Relaxed crystal structures

Tl2TaF7 (P21/c), relaxed in r2SCAN:
{"group": "P2_1/c", "cell": {"a": 6.175, "b": 13.081, "c": 8.729, "beta": 89.66}, "sites": [["Tl", "4e", 0.2574, 0.4433, 0.1812], ["Tl", "4e", 0.2627, 0.7895, 1.0607], ["Ta", "4e", 0.2311, 0.1277, 0.2206], ["F", "4e", 0.0546, 0.2523, 0.2032], ["F", "4e", 0.4441, 0.2401, 0.194], ["F", "4e", 0.9623, 0.0783, 0.1254], ["F", "4e", 0.2773, -0.0203, 0.2265], ["F", "4e", 0.0466, 0.1127, 0.4035], ["F", "4e", 0.4465, 0.1107, 0.3839], ["F", "4e", 0.3314, 0.1104, 0.0116]]}

LiZn2Ta2F15 (R-3c), relaxed in r2SCAN:
{"group": "R-3c", "cell": {"a": 5.261, "c": 68.266}, "sites": [["Li", "6b", 0, 0, 0], ["Zn", "12c", 0, 0, 0.0955], ["Ta", "12c", 0, 0, 0.1999], ["F", "36f", 0.3441, 0.2646, 0.017], ["F", "36f", 0.9958, 0.4001, 0.0488], ["F", "18e", 0.35, 0, 0.25]]}

NaZn2Ta2F15 (R-3c), relaxed in r2SCAN:
{"group": "R-3c", "cell": {"a": 5.314, "c": 71.271}, "sites": [["Na", "6b", 0, 0, 0], ["Zn", "12c", 0, 0, 0.0949], ["Ta", "12c", 0, 0, 0.2026], ["F", "36f", 0.3578, 0.2875, 0.0201], ["F", "36f", 0.9933, 0.3961, 0.0508], ["F", "18e", 0.3548, 0, 0.25]]}

KZn2Ta2F15 (R-3c), relaxed in r2SCAN:
{"group": "R-3c", "cell": {"a": 5.284, "c": 75.018}, "sites": [["K", "6b", 0, 0, 0], ["Zn", "12c", 0, 0, 0.0723], ["Ta", "12c", 0, 0, 0.2049], ["F", "36f", 0.6334, 0.0296, 0.023], ["F", "36f", 0.7262, 0.6611, 0.0523], ["F", "18e", 0.3513, 0, 0.25]]}

NaZn2Ta2F15 (R-3c), relaxed in r2SCAN:
{"group": "R-3c", "cell": {"a": 5.391, "c": 68.66}, "sites": [["Na", "6a", 0, 0, 0.25], ["Zn", "12c", 0, 0, 0.099], ["Ta", "12c", 0, 0, 0.1982], ["F", "36f", 0.3556, 0.2995, 0.018], ["F", "36f", 0.9756, 0.4051, 0.0504], ["F", "18e", 0.4033, 0, 0.25]]}

LiZn2Ta2F15 (P3c1), relaxed in r2SCAN:
{"group": "P3c1", "cell": {"a": 5.049, "c": 23.078}, "sites": [["Ta", "2a", 0, 0, 0.0905], ["Zn", "2c", "2/3", "1/3", 0.2014], ["Li", "2b", "1/3", "2/3", 0.2092], ["Zn", "2a", 0, 0, 0.2913], ["Ta", "2b", "1/3", "2/3", 0.3992], ["F", "6d", 0.6815, -0.0061, 0.0506], ["F", "6d", 0.3147, 0.0129, 0.1453], ["F", "6d", 0.6694, -0.0024, 0.2421], ["F", "6d", 0.0503, 0.3468, 0.3448], ["F", "6d", 0.6422, -0.0157, 0.4409]]}

NaZn2Ta2F15 (P2/c), relaxed in r2SCAN:
{"group": "P2/c", "cell": {"a": 9.324, "b": 5.405, "c": 26.851, "beta": 117.93}, "sites": [["Na", "2a", 0, 0, 0], ["Na", "2e", 0, -0.0298, 0.25], ["Ta", "4g", 0.3137, 0.5003, 0.1047], ["Ta", "4g", 0.7932, -0.0164, 0.1019], ["Zn", "4g", 0.6061, -0.0066, 0.2118], ["Zn", "4g", 0.1168, 0.4867, 0.207], ["F", "4g", 0.2197, 0.2212, 0.0579], ["F", "4g", 0.7245, 0.6899, 0.0621], ["F", "4g", 0.1229, 0.6831, 0.0584], ["F", "4g", 0.6034, 0.1567, 0.0596], ["F", "4g", 0.8944, 0.0845, 0.0584], ["F", "4g", 0.4124, 0.6121, 0.0629], ["F", "4g", 0.4051, 0.7827, 0.1538], ["F", "4g", 0.9065, 0.2632, 0.1513], ["F", "4g", 0.4946, 0.2939, 0.1516], ["F", "4g", 0.9873, 0.7968, 0.1555], ["F", "4g", 0.7136, 0.9077, 0.1554], ["F", "4g", 0.2054, 0.413, 0.1493], ["F", "2e", 0, 0.5713, 0.25], ["F", "4g", 0.193, 0.18, 0.2484], ["F", "2f", 0.5, 0.1382, 0.25], ["F", "4g", 0.697, 0.6901, 0.2506]]}

LiZn2Ta2F15 (P2/c), relaxed in r2SCAN:
{"group": "P2/c", "cell": {"a": 8.945, "b": 5.17, "c": 26.006, "beta": 117.32}, "sites": [["Li", "2a", 0, 0, 0], ["Li", "2e", 0, 0.983, 0.25], ["Ta", "4g", 0.3017, 0.5035, 0.0973], ["Ta", "4g", 0.7907, 0.9915, 0.0957], ["Zn", "4g", 0.6058, -0.0028, 0.2093], ["Zn", "4g", 0.1141, 0.494, 0.2057], ["F", "4g", 0.2074, 0.2087, 0.0498], ["F", "4g", 0.73, 0.6834, 0.055], ["F", "4g", 0.1014, 0.6927, 0.0515], ["F", "4g", 0.5898, 0.1619, 0.0526], ["F", "4g", 0.8961, 0.1095, 0.0511], ["F", "4g", 0.4025, 0.6301, 0.0542], ["F", "4g", 0.3884, 0.7974, 0.1482], ["F", "4g", 0.894, 0.2881, 0.147], ["F", "4g", 0.4967, 0.3025, 0.1459], ["F", "4g", 0.9984, 0.814, 0.1504], ["F", "4g", 0.7066, 0.891, 0.1497], ["F", "4g", 0.1977, 0.3941, 0.1452], ["F", "2e", 0, 0.6338, 0.25], ["F", "4g", 0.1716, 0.1688, 0.2502], ["F", "2f", 0.5, 0.1575, 0.25], ["F", "4g", 0.6808, 0.6752, 0.2491]]}

NaLiZn4Ta4F30 (P2/c), relaxed in r2SCAN:
{"group": "P2/c", "cell": {"a": 9.279, "b": 5.364, "c": 25.994, "beta": 118.34}, "sites": [["Li", "2a", 0, 0, 0], ["Na", "2e", 0, -0.0231, 0.25], ["Ta", "4g", 0.3002, 0.5043, 0.0966], ["Ta", "4g", 0.7946, -0.0123, 0.0966], ["Zn", "4g", 0.6001, -0.0018, 0.2085], ["Zn", "4g", 0.1197, 0.4923, 0.2066], ["F", "4g", 0.1942, 0.2252, 0.0485], ["F", "4g", 0.7263, 0.689, 0.0565], ["F", "4g", 0.1132, 0.7051, 0.0507], ["F", "4g", 0.604, 0.1628, 0.0519], ["F", "4g", 0.8997, 0.0823, 0.0522], ["F", "4g", 0.3993, 0.6073, 0.053], ["F", "4g", 0.399, 0.7849, 0.1481], ["F", "4g", 0.9066, 0.2704, 0.1477], ["F", "4g", 0.4817, 0.2922, 0.1445], ["F", "4g", 0.9911, 0.8046, 0.1536], ["F", "4g", 0.7115, 0.9108, 0.1508], ["F", "4g", 0.1973, 0.4197, 0.1446], ["F", "2e", 0, 0.576, 0.25], ["F", "4g", 0.1968, 0.1848, 0.2502], ["F", "2f", 0.5, 0.1463, 0.25], ["F", "4g", 0.6905, 0.6925, 0.249]]}

NaLiZn4Ta4F30 (P2/c), relaxed in r2SCAN:
{"group": "P2/c", "cell": {"a": 8.99, "b": 5.192, "c": 26.896, "beta": 116.8}, "sites": [["Na", "2a", 0, 0, 0], ["Li", "2e", 0, 0.9816, 0.25], ["Ta", "4g", 0.3139, 0.5002, 0.1051], ["Ta", "4g", 0.7915, 0.9918, 0.1012], ["Zn", "4g", 0.6104, -0.0041, 0.2121], ["Zn", "4g", 0.1125, 0.4926, 0.2065], ["F", "4g", 0.2333, 0.2032, 0.0599], ["F", "4g", 0.7309, 0.6891, 0.0605], ["F", "4g", 0.1099, 0.6695, 0.0595], ["F", "4g", 0.5922, 0.1613, 0.0602], ["F", "4g", 0.8946, 0.118, 0.0584], ["F", "4g", 0.4108, 0.6347, 0.0628], ["F", "4g", 0.3945, 0.7968, 0.1533], ["F", "4g", 0.8955, 0.2855, 0.1511], ["F", "4g", 0.5087, 0.3061, 0.1527], ["F", "4g", 0.9961, 0.8095, 0.1527], ["F", "4g", 0.7089, 0.8907, 0.1539], ["F", "4g", 0.2058, 0.3895, 0.1503], ["F", "2e", 0, 0.6331, 0.25], ["F", "4g", 0.1693, 0.1675, 0.2491], ["F", "2f", 0.5, 0.1542, 0.25], ["F", "4g", 0.6854, 0.6759, 0.2505]]}
